Relaxed structures from a DFT study of these cases:
- a 2-atom Rh cluster on θ-TaN(0001), with a full layer of NH in the places of the next N
- a single Rh adatom on θ-TaN(0001), with a full layer of NH in the places of the next N
- a 3-atom Rh cluster on θ-TaN(0001), with a full layer of NH in the places of the next N
- a 4-atom Rh cluster on θ-TaN(0001), with a full layer of NH in the places of the next N
- a 5-atom Rh cluster on θ-TaN(0001), with a full layer of NH in the places of the next N
- a 6-atom Rh cluster on θ-TaN(0001), with a full layer of NH in the places of the next N

They can include metastable forms and reference structures, such as a clean host or a free molecule. Learned potentials proposed many of the starting structures, and made any amorphous part.

A slab (H12N48Rh5Ta48, net moment 6.5 μB), relaxed in PBEsol with the first 36 atoms held:
113
Lattice="10.1499 0 0 -5.0749 8.79 0 0 0 29.4" pbc="T T F"
Ta 0 0 2
Ta 5.075 0 2
Ta 2.537 1.465 2
Ta 7.612 1.465 2
Ta 0 2.93 2
Ta 5.075 2.93 2
Ta -2.538 4.395 2
Ta 2.537 4.395 2
Ta 0 5.86 2
Ta 5.075 5.86 2
Ta -2.538 7.325 2
Ta 2.537 7.325 2
N 3.383 0 3.44
N 8.458 0 3.44
N 0.846 1.465 3.44
N 5.921 1.465 3.44
N -1.692 2.93 3.44
N 3.383 2.93 3.44
N 0.846 4.395 3.44
N 5.921 4.395 3.44
N -1.692 5.86 3.44
N 3.383 5.86 3.44
N -4.229 7.325 3.44
N 0.846 7.325 3.44
Ta 0 0 4.88
Ta 5.075 0 4.88
Ta 2.537 1.465 4.88
Ta 7.612 1.465 4.88
Ta 0 2.93 4.88
Ta 5.075 2.93 4.88
Ta -2.538 4.395 4.88
Ta 2.537 4.395 4.88
Ta 0 5.86 4.88
Ta 5.075 5.86 4.88
Ta -2.538 7.325 4.88
Ta 2.537 7.325 4.88
N 3.383 0 6.31
N 8.459 0.001 6.309
N 0.847 1.463 6.309
N 5.92 1.466 6.309
N 3.384 2.928 6.309
N 8.457 2.93 6.307
N 0.847 4.395 6.305
N 5.919 4.395 6.309
N -1.694 5.861 6.307
N 3.384 5.861 6.309
N 0.847 7.327 6.307
N 5.92 7.325 6.31
Ta 0 5.861 7.75
Ta 0 -0.001 7.761
Ta 5.074 0.001 7.759
Ta 2.538 1.463 7.761
Ta 7.611 1.465 7.758
Ta 0 2.929 7.752
Ta 5.074 2.93 7.761
Ta 2.54 4.395 7.755
Ta 7.61 4.395 7.755
Ta 5.075 5.86 7.761
Ta -2.539 7.325 7.76
Ta 2.539 7.326 7.757
N -1.69 2.931 9.147
N 0.845 4.395 9.141
N -1.69 5.859 9.147
N 0.845 7.324 9.145
N 8.459 0.002 9.159
N 0.844 1.468 9.153
N 5.921 1.464 9.159
N 3.381 2.928 9.158
N 5.919 4.395 9.158
N 3.38 5.861 9.156
N -4.229 7.325 9.163
N -1.691 8.786 9.16
Ta -0.001 0.006 10.627
Ta 2.534 1.464 10.625
Ta 7.611 1.468 10.618
Ta -0.001 2.934 10.605
Ta 5.076 2.93 10.623
Ta -2.534 4.395 10.609
Ta 2.542 4.395 10.604
Ta 0.002 5.862 10.597
Ta 5.075 5.858 10.625
Ta -2.537 7.319 10.623
Ta 2.533 7.326 10.62
Ta -0.003 8.783 10.624
N 8.459 0.003 11.845
N 0.853 1.46 11.841
N 5.921 1.467 11.846
N -1.689 2.928 11.821
N 3.381 2.928 11.843
N 0.855 4.396 11.799
N 5.924 4.393 11.843
N -1.688 5.855 11.825
N 3.381 5.863 11.84
N 0.852 7.326 11.826
N 5.918 7.324 11.849
N -1.692 8.789 11.847
H 8.451 0.008 12.868
H 5.945 1.446 12.869
H 0.777 1.608 12.881
H 3.323 2.948 12.866
H -1.62 2.963 12.88
H 0.842 4.42 12.862
H 5.976 4.394 12.865
H -1.558 5.798 12.875
H 3.283 5.877 12.863
H 0.801 7.203 12.896
H -4.222 7.339 12.87
H -1.667 8.759 12.869
Rh 1.23 4.665 14.89
Rh -1.073 5.366 14.95
Rh 0.676 6.998 14.92
Rh 0.527 2.454 14.969
Rh -1.707 3.131 15.031

A slab (H12N48Rh5Ta48, net moment 6.4 μB), relaxed in PBEsol with the first 36 atoms held:
113
Lattice="10.1499 0 0 -5.0749 8.79 0 0 0 29.4" pbc="T T F"
Ta 0 0 2
Ta 5.075 0 2
Ta 2.537 1.465 2
Ta 7.612 1.465 2
Ta 0 2.93 2
Ta 5.075 2.93 2
Ta -2.538 4.395 2
Ta 2.537 4.395 2
Ta 0 5.86 2
Ta 5.075 5.86 2
Ta -2.538 7.325 2
Ta 2.537 7.325 2
N 3.383 0 3.44
N 8.458 0 3.44
N 0.846 1.465 3.44
N 5.921 1.465 3.44
N -1.692 2.93 3.44
N 3.383 2.93 3.44
N 0.846 4.395 3.44
N 5.921 4.395 3.44
N -1.692 5.86 3.44
N 3.383 5.86 3.44
N -4.229 7.325 3.44
N 0.846 7.325 3.44
Ta 0 0 4.88
Ta 5.075 0 4.88
Ta 2.537 1.465 4.88
Ta 7.612 1.465 4.88
Ta 0 2.93 4.88
Ta 5.075 2.93 4.88
Ta -2.538 4.395 4.88
Ta 2.537 4.395 4.88
Ta 0 5.86 4.88
Ta 5.075 5.86 4.88
Ta -2.538 7.325 4.88
Ta 2.537 7.325 4.88
N 8.458 0.001 6.31
N 0.843 1.465 6.308
N 5.923 1.463 6.307
N -1.692 2.93 6.31
N 3.383 2.93 6.304
N 0.843 4.395 6.308
N 5.923 4.397 6.308
N -1.692 5.86 6.31
N 3.384 5.862 6.307
N -4.229 7.327 6.31
N 0.846 7.323 6.309
N -1.692 8.788 6.307
Ta 2.536 4.396 7.75
Ta 10.148 0.001 7.761
Ta 2.536 1.464 7.751
Ta 7.613 1.465 7.761
Ta -0.003 2.93 7.76
Ta 5.077 2.93 7.751
Ta -2.537 4.396 7.762
Ta -0.002 5.859 7.761
Ta 5.076 5.862 7.757
Ta -2.538 7.324 7.76
Ta 2.537 7.326 7.759
Ta 0.001 8.788 7.756
N 3.385 0 9.148
N 5.918 1.464 9.148
N 3.386 2.928 9.138
N 3.384 5.861 9.147
N 8.457 -0.001 9.163
N 0.846 1.466 9.154
N 8.455 2.931 9.162
N 0.846 4.395 9.153
N 5.917 4.394 9.151
N -1.693 5.861 9.165
N -4.229 7.328 9.16
N 0.847 7.322 9.159
Ta -0.001 0.003 10.626
Ta 5.074 0.001 10.616
Ta 2.539 1.463 10.594
Ta 7.61 1.465 10.626
Ta -0.003 2.932 10.625
Ta 5.08 2.927 10.601
Ta 2.54 4.396 10.591
Ta 7.61 4.396 10.63
Ta 0.001 5.855 10.625
Ta 5.072 5.862 10.619
Ta -2.538 7.332 10.626
Ta 2.538 7.319 10.624
N 3.387 0.007 11.829
N 8.458 0 11.849
N 0.856 1.47 11.841
N 5.92 1.466 11.827
N 3.381 2.929 11.791
N 0.861 4.387 11.838
N 5.917 4.4 11.836
N 3.385 5.85 11.827
N -4.228 7.328 11.846
N 0.848 7.322 11.844
N -1.691 2.931 11.85
N -1.692 5.863 11.85
H 3.381 2.936 12.844
H 3.408 0.142 12.878
H 0.987 1.496 12.864
H 5.788 1.506 12.885
H -1.688 2.933 12.872
H 5.762 4.324 12.871
H 1.024 4.389 12.863
H 3.371 5.713 12.886
H -1.684 5.878 12.872
H 5.906 7.287 12.868
H 0.842 7.351 12.868
H 3.369 8.775 12.87
Rh 2.424 2.982 14.823
Rh 4.697 3.807 14.846
Rh 2.847 5.328 14.916
Rh 3.244 0.818 14.996
Rh 5.445 1.616 14.978

A slab (H12N48Rh5Ta48, net moment 3 μB), relaxed in PBEsol with the first 36 atoms held:
113
Lattice="10.1499 0 0 -5.0749 8.79 0 0 0 29.4" pbc="T T F"
Ta 0 0 2
Ta 5.075 0 2
Ta 2.537 1.465 2
Ta 7.612 1.465 2
Ta 0 2.93 2
Ta 5.075 2.93 2
Ta -2.538 4.395 2
Ta 2.537 4.395 2
Ta 0 5.86 2
Ta 5.075 5.86 2
Ta -2.538 7.325 2
Ta 2.537 7.325 2
N 3.383 0 3.44
N 8.458 0 3.44
N 0.846 1.465 3.44
N 5.921 1.465 3.44
N -1.692 2.93 3.44
N 3.383 2.93 3.44
N 0.846 4.395 3.44
N 5.921 4.395 3.44
N -1.692 5.86 3.44
N 3.383 5.86 3.44
N -4.229 7.325 3.44
N 0.846 7.325 3.44
Ta 0 0 4.88
Ta 5.075 0 4.88
Ta 2.537 1.465 4.88
Ta 7.612 1.465 4.88
Ta 0 2.93 4.88
Ta 5.075 2.93 4.88
Ta -2.538 4.395 4.88
Ta 2.537 4.395 4.88
Ta 0 5.86 4.88
Ta 5.075 5.86 4.88
Ta -2.538 7.325 4.88
Ta 2.537 7.325 4.88
N 3.383 -0.001 6.309
N 8.457 -0.001 6.309
N 0.845 1.464 6.309
N 5.922 1.463 6.309
N -1.692 2.93 6.309
N 3.383 2.93 6.307
N 0.845 4.396 6.309
N 5.922 4.397 6.309
N -1.693 5.86 6.309
N 3.383 5.861 6.309
N -4.23 7.325 6.31
N 0.845 7.325 6.31
Ta 5.073 2.93 7.749
Ta 5.072 0.001 7.758
Ta 2.536 1.466 7.753
Ta 7.615 1.464 7.758
Ta 0.002 2.93 7.757
Ta -2.535 4.395 7.758
Ta 2.536 4.394 7.753
Ta -0.001 5.862 7.759
Ta 5.072 5.858 7.758
Ta -2.54 7.326 7.76
Ta 2.535 7.324 7.76
Ta 5.074 8.788 7.759
N 3.376 0.01 9.169
N 0.854 1.462 9.163
N 5.922 1.471 9.15
N -1.682 2.93 9.159
N 3.373 2.93 9.163
N 0.854 4.398 9.163
N 5.922 4.389 9.151
N 3.376 5.85 9.169
N -1.692 5.864 9.162
N 0.84 7.333 9.162
N 5.915 7.317 9.162
N 3.382 8.786 9.162
Ta 5.075 0.015 10.623
Ta 2.523 1.46 10.623
Ta 7.622 1.465 10.623
Ta 0.008 2.93 10.607
Ta 5.105 2.93 10.593
Ta -2.528 4.395 10.623
Ta 2.523 4.4 10.623
Ta 5.075 5.845 10.623
Ta -0.003 5.877 10.62
Ta -2.549 7.327 10.62
Ta 2.525 7.324 10.62
Ta 5.072 8.773 10.62
N -1.689 2.93 11.85
N 0.815 1.461 11.886
N 5.929 1.467 11.851
N 3.41 2.93 11.91
N 0.815 4.398 11.886
N 5.929 4.393 11.851
N -1.695 5.861 11.852
N 3.384 5.879 11.893
N 0.838 7.337 11.85
N 5.913 7.313 11.85
N -1.691 8.771 11.894
N 3.38 8.789 11.852
H 4.313 2.928 12.508
H 0.513 1.462 12.885
H 5.873 1.492 12.882
H 8.455 2.93 12.871
H 0.513 4.405 12.885
H 5.872 4.368 12.882
H -1.714 5.865 12.873
H 3.575 6.092 12.895
H -4.208 7.324 12.872
H 0.868 7.327 12.872
H -1.497 8.559 12.895
H 3.362 8.787 12.873
Rh 2.559 1.661 13.395
Rh 2.559 4.194 13.395
Rh 4.198 1.753 15.136
Rh 4.197 4.105 15.138
Rh 1.986 2.928 15.467

A slab (H12N48Rh5Ta48, net moment 3.6 μB), relaxed in PBEsol with the first 36 atoms held:
113
Lattice="10.1499 0 0 -5.0749 8.79 0 0 0 29.4" pbc="T T F"
Ta 0 0 2
Ta 5.075 0 2
Ta 2.537 1.465 2
Ta 7.612 1.465 2
Ta 0 2.93 2
Ta 5.075 2.93 2
Ta -2.538 4.395 2
Ta 2.537 4.395 2
Ta 0 5.86 2
Ta 5.075 5.86 2
Ta -2.538 7.325 2
Ta 2.537 7.325 2
N 3.383 0 3.44
N 8.458 0 3.44
N 0.846 1.465 3.44
N 5.921 1.465 3.44
N -1.692 2.93 3.44
N 3.383 2.93 3.44
N 0.846 4.395 3.44
N 5.921 4.395 3.44
N -1.692 5.86 3.44
N 3.383 5.86 3.44
N -4.229 7.325 3.44
N 0.846 7.325 3.44
Ta 0 0 4.88
Ta 5.075 0 4.88
Ta 2.537 1.465 4.88
Ta 7.612 1.465 4.88
Ta 0 2.93 4.88
Ta 5.075 2.93 4.88
Ta -2.538 4.395 4.88
Ta 2.537 4.395 4.88
Ta 0 5.86 4.88
Ta 5.075 5.86 4.88
Ta -2.538 7.325 4.88
Ta 2.537 7.325 4.88
N 3.381 0 6.309
N 8.458 -0.001 6.309
N 0.846 1.464 6.308
N 5.921 1.467 6.309
N -1.692 2.93 6.31
N 3.383 2.93 6.309
N 0.845 4.395 6.309
N 5.922 4.395 6.309
N -1.692 5.86 6.31
N 3.383 5.86 6.309
N -4.229 7.325 6.309
N 0.846 7.324 6.308
Ta 5.077 0 7.75
Ta 2.536 1.468 7.757
Ta 7.613 1.462 7.758
Ta 0 2.928 7.757
Ta 5.075 2.934 7.758
Ta -2.534 4.394 7.758
Ta 2.536 4.398 7.758
Ta 0.003 5.858 7.756
Ta 5.078 5.862 7.757
Ta -2.533 7.325 7.758
Ta 2.537 7.323 7.757
Ta 5.075 8.787 7.759
N 3.391 0.009 9.15
N 0.84 1.464 9.159
N 5.918 1.465 9.153
N 3.378 2.941 9.159
N 8.459 2.917 9.161
N 0.84 4.394 9.164
N 5.926 4.397 9.157
N -1.675 5.858 9.17
N 3.378 5.867 9.164
N -4.221 7.328 9.159
N 0.849 7.32 9.167
N 3.375 8.776 9.169
Ta 5.059 0.03 10.596
Ta 2.532 1.477 10.62
Ta 7.607 1.458 10.617
Ta -0.012 2.913 10.615
Ta 5.073 2.94 10.62
Ta -2.531 4.387 10.619
Ta 2.537 4.397 10.612
Ta -0.003 5.843 10.634
Ta 5.097 5.866 10.61
Ta -2.523 7.333 10.62
Ta 2.538 7.314 10.637
Ta 5.078 8.782 10.617
N 3.373 0.011 11.848
N 5.916 1.47 11.85
N 5.927 4.392 11.847
N -4.209 7.329 11.841
N 0.85 1.464 11.854
N 3.389 2.932 11.852
N 8.452 2.921 11.853
N 0.879 4.399 11.922
N 3.45 5.837 11.881
N -1.737 5.857 11.863
N 0.801 7.334 11.872
N 3.416 8.787 11.906
H 0.515 8.08 12.575
H 0.744 3.784 12.745
H 3.451 5.403 12.837
H 8.418 0.433 12.857
H 0.845 1.4 12.873
H 5.912 1.44 12.878
H 3.377 2.924 12.874
H 8.415 2.949 12.875
H 5.93 4.409 12.867
H -1.788 5.898 12.891
H 5.904 7.319 12.863
H -1.665 8.781 12.873
Rh 0.661 5.986 13.422
Rh 2.797 7.259 13.466
Rh -0.031 7.356 15.262
Rh 2.007 8.527 15.318
Rh 2.046 5.987 15.485

A slab (H12N48Rh5Ta48, net moment 6.4 μB), relaxed in r2SCAN+rVV10 with the first 36 atoms held:
113
Lattice="10.1499 0 0 -5.0749 8.79 0 0 0 29.4" pbc="T T F"
Ta 0 0 2
Ta 5.075 0 2
Ta 2.537 1.465 2
Ta 7.612 1.465 2
Ta 0 2.93 2
Ta 5.075 2.93 2
Ta -2.538 4.395 2
Ta 2.537 4.395 2
Ta 0 5.86 2
Ta 5.075 5.86 2
Ta -2.538 7.325 2
Ta 2.537 7.325 2
N 3.383 0 3.44
N 8.458 0 3.44
N 0.846 1.465 3.44
N 5.921 1.465 3.44
N -1.692 2.93 3.44
N 3.383 2.93 3.44
N 0.846 4.395 3.44
N 5.921 4.395 3.44
N -1.692 5.86 3.44
N 3.383 5.86 3.44
N -4.229 7.325 3.44
N 0.846 7.325 3.44
Ta 0 0 4.88
Ta 5.075 0 4.88
Ta 2.537 1.465 4.88
Ta 7.612 1.465 4.88
Ta 0 2.93 4.88
Ta 5.075 2.93 4.88
Ta -2.538 4.395 4.88
Ta 2.537 4.395 4.88
Ta 0 5.86 4.88
Ta 5.075 5.86 4.88
Ta -2.538 7.325 4.88
Ta 2.537 7.325 4.88
N 8.458 0 6.317
N 0.844 1.465 6.314
N 5.922 1.465 6.314
N -1.693 2.93 6.316
N 3.383 2.931 6.314
N 0.845 4.395 6.314
N 5.921 4.396 6.315
N -1.692 5.86 6.317
N 3.384 5.861 6.315
N -4.229 7.326 6.316
N 0.847 7.324 6.315
N -1.692 8.789 6.314
Ta -0.001 0.001 7.772
Ta 2.537 1.464 7.764
Ta 7.613 1.464 7.771
Ta -0.003 2.93 7.77
Ta 5.076 2.93 7.764
Ta -2.538 4.395 7.772
Ta 2.536 4.397 7.766
Ta 0 5.86 7.771
Ta 5.076 5.863 7.77
Ta -2.537 7.324 7.771
Ta 2.538 7.325 7.771
Ta 0.001 8.788 7.767
N 3.391 0.002 9.168
N 0.845 1.47 9.171
N 5.916 1.46 9.168
N -1.692 2.93 9.176
N 3.382 2.927 9.159
N 0.843 4.39 9.172
N 5.919 4.4 9.173
N -1.692 5.86 9.177
N 3.388 5.862 9.173
N 0.846 7.325 9.174
N 5.92 7.323 9.175
N 3.383 8.789 9.178
Ta 10.135 0.005 10.648
Ta 7.616 1.446 10.647
Ta 2.551 1.475 10.625
Ta -0.013 2.928 10.642
Ta 5.068 2.916 10.625
Ta -2.532 4.408 10.649
Ta 2.528 4.392 10.631
Ta -0.014 5.857 10.645
Ta 5.087 5.88 10.644
Ta -2.522 7.315 10.646
Ta 2.545 7.334 10.647
Ta 0.004 8.785 10.637
N 3.385 2.948 11.827
N 3.371 0.013 11.851
N 0.86 1.466 11.861
N 5.917 1.481 11.852
N 8.438 2.929 11.872
N 0.851 4.39 11.86
N 5.906 4.386 11.86
N 3.389 5.845 11.859
N -1.693 5.859 11.875
N -4.216 7.345 11.871
N 0.85 7.312 11.87
N 3.385 8.788 11.876
H 8.463 -0.001 12.888
H 3.371 0.128 12.881
H 0.974 1.495 12.877
H 5.791 1.539 12.88
H 3.391 2.947 12.857
H 8.435 2.93 12.886
H 0.901 4.319 12.887
H 5.814 4.312 12.877
H 3.456 5.767 12.886
H -1.691 5.867 12.887
H -4.216 7.34 12.885
H 0.833 7.332 12.886
Rh 2.208 5.07 14.662
Rh 2.137 2.663 14.979
Rh 4.262 3.807 14.972
Rh 3.266 0.635 15.13
Rh 5.326 1.744 15.112

A slab (H12N48Rh5Ta48, net moment 6.6 μB), relaxed in RPBE with the first 36 atoms held:
113
Lattice="10.1499 0 0 -5.0749 8.79 0 0 0 29.4" pbc="T T F"
Ta 0 0 2
Ta 5.075 0 2
Ta 2.537 1.465 2
Ta 7.612 1.465 2
Ta 0 2.93 2
Ta 5.075 2.93 2
Ta -2.538 4.395 2
Ta 2.537 4.395 2
Ta 0 5.86 2
Ta 5.075 5.86 2
Ta -2.538 7.325 2
Ta 2.537 7.325 2
N 3.383 0 3.44
N 8.458 0 3.44
N 0.846 1.465 3.44
N 5.921 1.465 3.44
N -1.692 2.93 3.44
N 3.383 2.93 3.44
N 0.846 4.395 3.44
N 5.921 4.395 3.44
N -1.692 5.86 3.44
N 3.383 5.86 3.44
N -4.229 7.325 3.44
N 0.846 7.325 3.44
Ta 0 0 4.88
Ta 5.075 0 4.88
Ta 2.537 1.465 4.88
Ta 7.612 1.465 4.88
Ta 0 2.93 4.88
Ta 5.075 2.93 4.88
Ta -2.538 4.395 4.88
Ta 2.537 4.395 4.88
Ta 0 5.86 4.88
Ta 5.075 5.86 4.88
Ta -2.538 7.325 4.88
Ta 2.537 7.325 4.88
N 3.383 -0.001 6.336
N 8.458 0 6.336
N 0.845 1.465 6.336
N 5.921 1.464 6.336
N -1.693 2.93 6.336
N 3.383 2.93 6.335
N 0.845 4.395 6.336
N 5.921 4.396 6.335
N -1.692 5.86 6.336
N 3.384 5.861 6.335
N -4.229 7.326 6.336
N 0.846 7.324 6.336
Ta -0.001 0 7.815
Ta 5.075 -0.001 7.814
Ta 2.537 1.465 7.813
Ta 7.613 1.465 7.815
Ta -0.002 2.93 7.815
Ta 5.076 2.93 7.812
Ta -2.538 4.395 7.815
Ta 2.537 4.395 7.812
Ta -0.001 5.86 7.815
Ta 5.075 5.861 7.814
Ta -2.538 7.325 7.815
Ta 2.537 7.325 7.814
N 3.385 0.001 9.24
N 8.457 -0.001 9.242
N 0.846 1.466 9.24
N 5.919 1.465 9.24
N 3.384 2.93 9.237
N 8.456 2.93 9.241
N 0.846 4.395 9.239
N 5.919 4.395 9.238
N -1.692 5.861 9.242
N 3.384 5.859 9.238
N -4.229 7.326 9.241
N 0.847 7.324 9.241
Ta 0 0.002 10.729
Ta 2.536 1.466 10.721
Ta 7.612 1.464 10.729
Ta -0.003 2.931 10.728
Ta 5.077 2.929 10.719
Ta -2.539 4.397 10.73
Ta 2.537 4.394 10.72
Ta -0.001 5.858 10.727
Ta 5.076 5.862 10.724
Ta -2.537 7.328 10.729
Ta 2.539 7.322 10.727
Ta 0.001 8.788 10.726
N 3.385 0.004 11.978
N 0.847 1.467 11.979
N 5.918 1.464 11.976
N 3.385 2.93 11.967
N 8.456 2.931 11.983
N 0.848 4.393 11.978
N 5.918 4.395 11.976
N -1.692 5.861 11.984
N 3.384 5.856 11.974
N -4.23 7.326 11.981
N 0.846 7.323 11.979
N 3.383 8.789 11.982
H 3.399 0.047 12.998
H 0.884 1.478 12.998
H 5.874 1.485 12.998
H 3.396 2.94 12.991
H 8.449 2.932 13.001
H 0.899 4.396 12.997
H 5.862 4.372 12.998
H 3.384 5.816 12.997
H -1.683 5.865 13.001
H 0.851 7.327 12.997
H 5.907 7.31 12.999
H 3.373 8.776 13
Rh 2.471 3.168 15.718
Rh 4.781 4 15.659
Rh 5.532 1.812 16.14
Rh 3.298 1.016 16.242
Rh 2.948 5.506 16.182

A slab (H12N48Rh5Ta48, net moment 8 μB), relaxed in r2SCAN+rVV10 with the first 36 atoms held:
113
Lattice="10.1499 0 0 -5.0749 8.79 0 0 0 29.4" pbc="T T F"
Ta 0 0 2
Ta 5.075 0 2
Ta 2.537 1.465 2
Ta 7.612 1.465 2
Ta 0 2.93 2
Ta 5.075 2.93 2
Ta -2.538 4.395 2
Ta 2.537 4.395 2
Ta 0 5.86 2
Ta 5.075 5.86 2
Ta -2.538 7.325 2
Ta 2.537 7.325 2
N 3.383 0 3.44
N 8.458 0 3.44
N 0.846 1.465 3.44
N 5.921 1.465 3.44
N -1.692 2.93 3.44
N 3.383 2.93 3.44
N 0.846 4.395 3.44
N 5.921 4.395 3.44
N -1.692 5.86 3.44
N 3.383 5.86 3.44
N -4.229 7.325 3.44
N 0.846 7.325 3.44
Ta 0 0 4.88
Ta 5.075 0 4.88
Ta 2.537 1.465 4.88
Ta 7.612 1.465 4.88
Ta 0 2.93 4.88
Ta 5.075 2.93 4.88
Ta -2.538 4.395 4.88
Ta 2.537 4.395 4.88
Ta 0 5.86 4.88
Ta 5.075 5.86 4.88
Ta -2.538 7.325 4.88
Ta 2.537 7.325 4.88
N 3.383 0 6.315
N 8.457 -0.001 6.314
N 0.845 1.464 6.315
N 5.922 1.463 6.314
N -1.692 2.93 6.315
N 3.382 2.93 6.313
N 0.845 4.396 6.315
N 5.922 4.397 6.314
N -1.693 5.861 6.314
N 3.383 5.86 6.315
N -4.23 7.325 6.316
N 0.845 7.325 6.316
Ta 5.073 0.003 7.77
Ta 2.535 1.466 7.768
Ta 7.615 1.464 7.769
Ta 0.002 2.93 7.768
Ta 5.073 2.93 7.761
Ta -2.535 4.396 7.769
Ta 2.535 4.394 7.768
Ta -0.001 5.863 7.77
Ta 5.072 5.857 7.77
Ta -2.54 7.326 7.771
Ta 2.535 7.324 7.771
Ta 5.074 8.787 7.77
N 3.375 0.013 9.187
N 0.854 1.461 9.181
N 5.92 1.472 9.169
N -1.682 2.93 9.174
N 3.376 2.93 9.184
N 0.854 4.399 9.181
N 5.92 4.388 9.169
N 3.375 5.847 9.187
N -1.692 5.864 9.176
N 0.841 7.333 9.178
N 5.916 7.317 9.178
N 3.383 8.786 9.176
Ta 5.073 0.017 10.646
Ta 7.623 1.465 10.643
Ta 0.014 2.93 10.629
Ta 5.099 2.93 10.615
Ta -2.527 4.395 10.643
Ta 5.073 5.843 10.646
Ta -0.002 5.879 10.639
Ta -2.55 7.327 10.643
Ta 2.525 7.323 10.643
Ta 5.072 8.771 10.639
Ta 2.529 1.46 10.655
Ta 2.529 4.4 10.655
N 8.457 0.001 11.876
N 0.802 1.46 11.917
N 5.932 1.468 11.874
N -1.689 2.93 11.874
N 3.394 2.93 11.933
N 0.802 4.4 11.917
N 5.932 4.392 11.874
N -1.693 5.859 11.876
N 3.389 5.89 11.92
N 0.84 7.338 11.877
N 5.915 7.313 11.877
N -1.686 8.76 11.92
H 4.218 2.929 12.578
H 0.418 1.428 12.872
H 5.917 1.483 12.892
H -1.691 2.93 12.888
H 0.418 4.432 12.871
H 5.917 4.377 12.892
H -1.71 5.863 12.889
H 3.572 6.108 12.905
H -4.212 7.329 12.891
H 0.864 7.321 12.891
H -1.503 8.542 12.905
H 3.365 8.787 12.889
Rh 2.457 1.658 13.514
Rh 2.459 4.201 13.513
Rh 3.905 1.758 15.403
Rh 3.906 4.1 15.402
Rh 1.597 2.931 15.488

A slab (H12N48Rh5Ta48, net moment 5.5 μB), relaxed in RPBE with the first 36 atoms held:
113
Lattice="10.1499 0 0 -5.0749 8.79 0 0 0 29.4" pbc="T T F"
Ta 0 0 2
Ta 5.075 0 2
Ta 2.537 1.465 2
Ta 7.612 1.465 2
Ta 0 2.93 2
Ta 5.075 2.93 2
Ta -2.538 4.395 2
Ta 2.537 4.395 2
Ta 0 5.86 2
Ta 5.075 5.86 2
Ta -2.538 7.325 2
Ta 2.537 7.325 2
N 3.383 0 3.44
N 8.458 0 3.44
N 0.846 1.465 3.44
N 5.921 1.465 3.44
N -1.692 2.93 3.44
N 3.383 2.93 3.44
N 0.846 4.395 3.44
N 5.921 4.395 3.44
N -1.692 5.86 3.44
N 3.383 5.86 3.44
N -4.229 7.325 3.44
N 0.846 7.325 3.44
Ta 0 0 4.88
Ta 5.075 0 4.88
Ta 2.537 1.465 4.88
Ta 7.612 1.465 4.88
Ta 0 2.93 4.88
Ta 5.075 2.93 4.88
Ta -2.538 4.395 4.88
Ta 2.537 4.395 4.88
Ta 0 5.86 4.88
Ta 5.075 5.86 4.88
Ta -2.538 7.325 4.88
Ta 2.537 7.325 4.88
N 3.382 0.001 6.338
N 0.846 1.464 6.337
N 5.921 1.464 6.336
N -1.692 2.93 6.335
N 3.382 2.93 6.338
N 0.846 4.396 6.337
N 5.921 4.396 6.336
N -1.693 5.861 6.335
N 3.382 5.859 6.338
N -4.229 7.325 6.336
N 0.845 7.325 6.336
N 3.382 8.789 6.335
Ta 5.072 0.003 7.814
Ta 2.536 1.467 7.819
Ta 7.614 1.464 7.811
Ta 0.002 2.93 7.813
Ta 5.073 2.93 7.809
Ta -2.536 4.396 7.811
Ta 2.536 4.394 7.819
Ta -0.001 5.862 7.813
Ta 5.072 5.857 7.814
Ta -2.54 7.327 7.815
Ta 2.535 7.323 7.815
Ta 5.074 8.788 7.813
N 0.852 1.461 9.248
N 5.922 1.47 9.234
N -1.683 2.93 9.236
N 0.852 4.399 9.248
N 5.922 4.39 9.234
N -1.692 5.865 9.238
N 0.84 7.332 9.241
N 5.915 7.318 9.24
N 3.383 8.785 9.238
N 3.375 0.015 9.254
N 3.377 2.93 9.259
N 3.375 5.845 9.254
Ta 5.072 0.013 10.731
Ta 7.624 1.463 10.725
Ta 0.007 2.93 10.715
Ta 5.097 2.93 10.703
Ta -2.526 4.397 10.725
Ta 5.073 5.847 10.731
Ta -0.005 5.88 10.722
Ta -2.547 7.329 10.728
Ta 2.528 7.321 10.728
Ta 5.069 8.77 10.722
Ta 2.524 1.463 10.765
Ta 2.525 4.397 10.764
N 8.454 0 11.983
N 0.794 1.456 12.032
N 5.934 1.468 11.979
N 3.413 2.93 12.029
N 8.456 2.93 11.98
N 0.795 4.402 12.032
N 5.934 4.392 11.978
N -1.695 5.86 11.983
N 3.391 5.892 12.027
N 0.841 7.337 11.984
N 5.916 7.313 11.983
N -1.684 8.757 12.027
H 4.063 2.92 12.837
H 0.37 1.408 12.979
H 5.933 1.48 12.999
H 8.451 2.93 12.999
H 5.932 4.38 12.999
H 0.376 4.454 12.98
H -1.714 5.872 13.001
H 3.549 6.05 13.031
H -4.22 7.326 13.002
H 0.855 7.324 13.002
H -1.523 8.601 13.031
H 3.361 8.778 13.001
Rh 2.302 1.647 13.78
Rh 2.316 4.19 13.774
Rh 1.303 2.93 15.731
Rh 3.607 1.719 15.825
Rh 3.621 4.111 15.819
